Relaxed structures: Immm CsS(010) on P63mc AlN(10-10)

1 cell of CsS(010) on 3 of AlN(10-10), with [100] along [0001]; the film is strained by +4.7% and −3.1% in the plane and −1.8% along its normal. The learned potential PET-MAD placed the film on the substrate, for up to three pairs of terminations. DFT then relaxed up to 6 Å on each side of the interface, with the rest of the substrate held and the rest of the film rigid, and the same atoms of each slab alone.

The interface (42 Al, 10 Cs, 42 N and 10 S atoms), relaxed in r2SCAN+rVV10:
104
Lattice="0 4.9718 0 -9.3047 0 0 0 0 50.4" pbc="T T F"
N -6.205 3.088 7.625
N -3.103 3.088 7.625
N -0.002 3.088 7.625
Al -6.206 4.838 7.821
Al -3.104 4.838 7.821
Al -0.003 4.838 7.821
Al -7.755 2.504 8.392
Al -4.653 2.504 8.392
Al -1.552 2.504 8.392
N -7.756 0.605 8.454
N -4.655 0.605 8.454
N -1.553 0.605 8.454
N -7.755 3.065 10.265
N -4.654 3.065 10.265
N -1.552 3.065 10.265
Al -7.755 4.949 10.301
Al -4.654 4.949 10.301
Al -1.552 4.949 10.301
Al -6.204 2.49 11.147
Al -3.103 2.49 11.147
Al -0.001 2.49 11.147
N -6.205 0.586 11.151
N -3.103 0.586 11.151
N -0.002 0.586 11.151
N -6.203 3.066 12.945
N -3.102 3.066 12.945
N 0 3.066 12.945
Al -6.203 4.963 12.945
Al -3.102 4.963 12.945
Al 0 4.963 12.945
N -7.754 0.58 13.841
N -4.652 0.58 13.841
N -1.551 0.58 13.841
Al -7.754 2.478 13.841
Al -4.652 2.478 13.841
Al -1.551 2.478 13.841
N -7.754 3.066 15.631
N -4.652 3.066 15.631
N -1.551 3.066 15.631
Al -7.754 4.963 15.631
Al -4.652 4.963 15.631
Al -1.551 4.963 15.631
N -6.203 0.58 16.527
N -3.102 0.58 16.527
N 0 0.58 16.527
Al -6.203 2.478 16.527
Al -3.102 2.478 16.527
Al 0 2.478 16.527
N -6.203 3.066 18.318
N -3.102 3.066 18.318
N 0 3.066 18.318
Al -6.203 4.963 18.318
Al -3.102 4.963 18.318
Al 0 4.963 18.318
N -7.754 0.58 19.213
N -4.652 0.58 19.213
N -1.551 0.58 19.213
Al -7.754 2.478 19.213
Al -4.652 2.478 19.213
Al -1.551 2.478 19.213
Al -4.653 0.001 21.015
Al -1.55 0.001 21.015
N -7.754 3.065 21.029
N -4.66 3.072 20.997
N -1.543 3.073 20.997
Al -7.753 4.97 21.014
N -9.295 0.578 21.907
N -6.212 0.579 21.907
N -3.101 0.587 21.874
Al -6.185 2.468 21.889
Al -3.101 2.467 21.851
Al -0.017 2.468 21.888
N -3.101 3.103 23.613
Al -3.101 0.022 23.731
N -6.181 3.084 23.749
N -0.021 3.084 23.749
Al -6.195 0.018 23.757
Al -0.007 0.018 23.757
Al -7.754 2.344 24.317
N -4.656 0.605 24.517
N -1.546 0.604 24.517
Al -4.578 2.391 24.466
Al -1.624 2.391 24.466
N -7.753 0.589 24.617
S -3.102 3.048 26.422
Cs -5.402 0.27 27.41
Cs -0.805 0.271 27.412
S -3.104 2.62 28.485
S -7.753 0.368 30.034
Cs -5.577 2.851 31.072
Cs -0.624 2.851 31.068
S -7.755 0.366 32.146
S -3.097 2.851 33.637
Cs -5.278 0.36 34.69
Cs -0.923 0.366 34.689
S -3.102 2.852 35.745
S -7.75 0.365 37.236
Cs -5.592 2.847 38.244
Cs -0.602 2.852 38.241
S -7.752 0.365 39.357
S -3.1 2.85 40.658
Cs -5.171 0.366 41.867
Cs -1.028 0.363 41.863
S -3.102 2.853 42.779

The strained slab of Immm CsS(010) alone (10 Cs and 10 S atoms), relaxed in r2SCAN+rVV10:
20
Lattice="0 4.9718 0 -9.3047 0 0 0 0 30.24" pbc="T T F"
S -3.104 2.852 7.008
Cs -5.172 0.366 7.953
Cs -1.034 0.366 7.952
S -3.102 2.852 9.126
S -7.754 0.365 10.458
Cs -5.589 2.849 11.572
Cs -0.612 2.851 11.57
S -7.754 0.365 12.577
S -3.097 2.849 14.068
Cs -5.278 0.358 15.121
Cs -0.923 0.365 15.121
S -3.102 2.851 16.177
S -7.75 0.363 17.668
Cs -5.592 2.846 18.675
Cs -0.601 2.851 18.672
S -7.752 0.364 19.789
S -3.1 2.849 21.089
Cs -5.171 0.365 22.299
Cs -1.028 0.362 22.295
S -3.102 2.851 23.21
